Relaxed structures: ScZn3GaO6

In ScZn3GaO6, every O atom was replaced by S or Se. Each began in the structure of ScZn3GaO6, and the atoms and the lattice relaxed within its symmetry.

ScZn3GaO6 (R3m), relaxed in LDA (VASP):
{"group": "R3m", "cell": {"a": 3.223, "c": 40.878}, "sites": [["Ga", "3a", 0, 0, 0.3968], ["O", "3a", 0, 0, 0.0636], ["O", "3a", 0, 0, 0.1745], ["O", "3a", 0, 0, 0.3487], ["O", "3a", 0, 0, 0.445], ["O", "3a", 0, 0, 0.5704], ["O", "3a", 0, 0, 0.9528], ["Sc", "3a", 0, 0, 0.2615], ["Zn", "3a", 0, 0, 0], ["Zn", "3a", 0, 0, 0.1269], ["Zn", "3a", 0, 0, 0.523]]}

ScZn3GaO6 (R3m), relaxed in r2SCAN+D3(BJ) (our DFT code):
{"group": "R3m", "cell": {"a": 3.247, "c": 41.139}, "sites": [["Ga", "3a", 0, 0, 0.3968], ["O", "3a", 0, 0, 0.0636], ["O", "3a", 0, 0, 0.1744], ["O", "3a", 0, 0, 0.349], ["O", "3a", 0, 0, 0.4449], ["O", "3a", 0, 0, 0.5703], ["O", "3a", 0, 0, 0.953], ["Sc", "3a", 0, 0, 0.2616], ["Zn", "3a", 0, 0, 0.0003], ["Zn", "3a", 0, 0, 0.1266], ["Zn", "3a", 0, 0, 0.5228]]}

ScZn3GaO6 (R3m), relaxed in mBEEF (VASP):
{"group": "R3m", "cell": {"a": 3.279, "c": 41.606}, "sites": [["Ga", "3a", 0, 0, 0.3968], ["O", "3a", 0, 0, 0.0634], ["O", "3a", 0, 0, 0.1741], ["O", "3a", 0, 0, 0.3493], ["O", "3a", 0, 0, 0.4443], ["O", "3a", 0, 0, 0.5704], ["O", "3a", 0, 0, 0.9532], ["Sc", "3a", 0, 0, 0.2618], ["Zn", "3a", 0, 0, 0.0007], ["Zn", "3a", 0, 0, 0.1262], ["Zn", "3a", 0, 0, 0.5231]]}

ScZn3GaO6 (R3m), relaxed in PBE0 (our DFT code):
{"group": "R3m", "cell": {"a": 3.261, "c": 41.322}, "sites": [["Ga", "3a", 0, 0, 0.3968], ["O", "3a", 0, 0, 0.0636], ["O", "3a", 0, 0, 0.1743], ["O", "3a", 0, 0, 0.349], ["O", "3a", 0, 0, 0.4447], ["O", "3a", 0, 0, 0.5706], ["O", "3a", 0, 0, 0.9529], ["Sc", "3a", 0, 0, 0.2616], ["Zn", "3a", 0, 0, 0.0003], ["Zn", "3a", 0, 0, 0.1265], ["Zn", "3a", 0, 0, 0.5229]]}

ScZn3GaS6 (R3m), relaxed in PBEsol (our DFT code) (doubtful: the result may have an error that comes from the set-up or the analysis):
{"group": "R3m", "cell": {"a": 3.767, "c": 53.168}, "sites": [["Ga", "3a", 0, 0, 0.3886], ["S", "3a", 0, 0, 0.0702], ["S", "3a", 0, 0, 0.1769], ["S", "3a", 0, 0, 0.3447], ["S", "3a", 0, 0, 0.4511], ["S", "3a", 0, 0, 0.5683], ["S", "3a", 0, 0, 0.9531], ["Sc", "3a", 0, 0, 0.2597], ["Zn", "3a", 0, 0, 0.1319], ["Zn", "3a", 0, 0, 0.5233], ["Zn", "3a", 0, 0, 0.9953]]}

ScZn3GaS6 (R3m), relaxed in r2SCAN+D3(BJ) (our DFT code) (doubtful: the result may have an error that comes from the set-up or the analysis):
{"group": "R3m", "cell": {"a": 3.776, "c": 53.323}, "sites": [["Ga", "3a", 0, 0, 0.6114], ["S", "3a", 0, 0, 0.0467], ["S", "3a", 0, 0, 0.4316], ["S", "3a", 0, 0, 0.5486], ["S", "3a", 0, 0, 0.6551], ["S", "3a", 0, 0, 0.8229], ["S", "3a", 0, 0, 0.9306], ["Sc", "3a", 0, 0, 0.7403], ["Zn", "3a", 0, 0, 0.0046], ["Zn", "3a", 0, 0, 0.4769], ["Zn", "3a", 0, 0, 0.8681]]}

ScZn3GaS6 (R3m), relaxed in mBEEF (VASP) (doubtful: the result may have an error that comes from the set-up or the analysis):
{"group": "R3m", "cell": {"a": 3.821, "c": 54.484}, "sites": [["Ga", "3a", 0, 0, 0.3872], ["S", "3a", 0, 0, 0.0674], ["S", "3a", 0, 0, 0.1777], ["S", "3a", 0, 0, 0.3446], ["S", "3a", 0, 0, 0.4523], ["S", "3a", 0, 0, 0.5694], ["S", "3a", 0, 0, 0.9537], ["Sc", "3a", 0, 0, 0.2603], ["Zn", "3a", 0, 0, 0.1319], ["Zn", "3a", 0, 0, 0.5233], ["Zn", "3a", 0, 0, 0.9953]]}

ScZn3GaS6 (R3m), relaxed in PBE0 (our DFT code) (doubtful: the result may have an error that comes from the set-up or the analysis):
{"group": "R3m", "cell": {"a": 3.812, "c": 53.538}, "sites": [["Ga", "3a", 0, 0, 0.3889], ["S", "3a", 0, 0, 0.0689], ["S", "3a", 0, 0, 0.1771], ["S", "3a", 0, 0, 0.3453], ["S", "3a", 0, 0, 0.4509], ["S", "3a", 0, 0, 0.569], ["S", "3a", 0, 0, 0.9533], ["Sc", "3a", 0, 0, 0.2599], ["Zn", "3a", 0, 0, 0.1314], ["Zn", "3a", 0, 0, 0.523], ["Zn", "3a", 0, 0, 0.9956]]}

ScZn3GaS6 (R3m), relaxed in HSE06 (our DFT code) (doubtful: the result may have an error that comes from the set-up or the analysis):
{"group": "R3m", "cell": {"a": 3.816, "c": 53.562}, "sites": [["Ga", "3a", 0, 0, 0.6111], ["S", "3a", 0, 0, 0.0467], ["S", "3a", 0, 0, 0.431], ["S", "3a", 0, 0, 0.5491], ["S", "3a", 0, 0, 0.6548], ["S", "3a", 0, 0, 0.8229], ["S", "3a", 0, 0, 0.9311], ["Sc", "3a", 0, 0, 0.7401], ["Zn", "3a", 0, 0, 0.0044], ["Zn", "3a", 0, 0, 0.477], ["Zn", "3a", 0, 0, 0.8686]]}

ScZn3GaSe6 (R3m), relaxed in PBEsol (our DFT code) (doubtful: the result may have an error that comes from the set-up or the analysis):
{"group": "R3m", "cell": {"a": 3.936, "c": 56.743}, "sites": [["Ga", "3a", 0, 0, 0.387], ["Sc", "3a", 0, 0, 0.2597], ["Se", "3a", 0, 0, 0.0707], ["Se", "3a", 0, 0, 0.1774], ["Se", "3a", 0, 0, 0.3437], ["Se", "3a", 0, 0, 0.4518], ["Se", "3a", 0, 0, 0.5684], ["Se", "3a", 0, 0, 0.9527], ["Zn", "3a", 0, 0, 0.1331], ["Zn", "3a", 0, 0, 0.5242], ["Zn", "3a", 0, 0, 0.9945]]}

ScZn3GaSe6 (R3m), relaxed in LDA (VASP) (doubtful: the result may have an error that comes from the set-up or the analysis):
{"group": "R3m", "cell": {"a": 3.898, "c": 56.202}, "sites": [["Ga", "3a", 0, 0, 0.6128], ["Sc", "3a", 0, 0, 0.7403], ["Se", "3a", 0, 0, 0.0472], ["Se", "3a", 0, 0, 0.4318], ["Se", "3a", 0, 0, 0.5484], ["Se", "3a", 0, 0, 0.6562], ["Se", "3a", 0, 0, 0.8228], ["Se", "3a", 0, 0, 0.9289], ["Zn", "3a", 0, 0, 0.0054], ["Zn", "3a", 0, 0, 0.4758], ["Zn", "3a", 0, 0, 0.8669]]}

ScZn3GaSe6 (R3m), relaxed in PBE0 (our DFT code) (doubtful: the result may have an error that comes from the set-up or the analysis):
{"group": "R3m", "cell": {"a": 3.979, "c": 57.152}, "sites": [["Ga", "3a", 0, 0, 0.6129], ["Sc", "3a", 0, 0, 0.7401], ["Se", "3a", 0, 0, 0.047], ["Se", "3a", 0, 0, 0.431], ["Se", "3a", 0, 0, 0.5483], ["Se", "3a", 0, 0, 0.6559], ["Se", "3a", 0, 0, 0.8225], ["Se", "3a", 0, 0, 0.9301], ["Zn", "3a", 0, 0, 0.0054], ["Zn", "3a", 0, 0, 0.4762], ["Zn", "3a", 0, 0, 0.8674]]}

ScZn3GaSe6 (R3m), relaxed in HSE06 (our DFT code) (doubtful: the result may have an error that comes from the set-up or the analysis):
{"group": "R3m", "cell": {"a": 3.984, "c": 57.17}, "sites": [["Ga", "3a", 0, 0, 0.3871], ["Sc", "3a", 0, 0, 0.2599], ["Se", "3a", 0, 0, 0.0699], ["Se", "3a", 0, 0, 0.1775], ["Se", "3a", 0, 0, 0.3441], ["Se", "3a", 0, 0, 0.4518], ["Se", "3a", 0, 0, 0.569], ["Se", "3a", 0, 0, 0.9529], ["Zn", "3a", 0, 0, 0.1326], ["Zn", "3a", 0, 0, 0.5238], ["Zn", "3a", 0, 0, 0.9946]]}
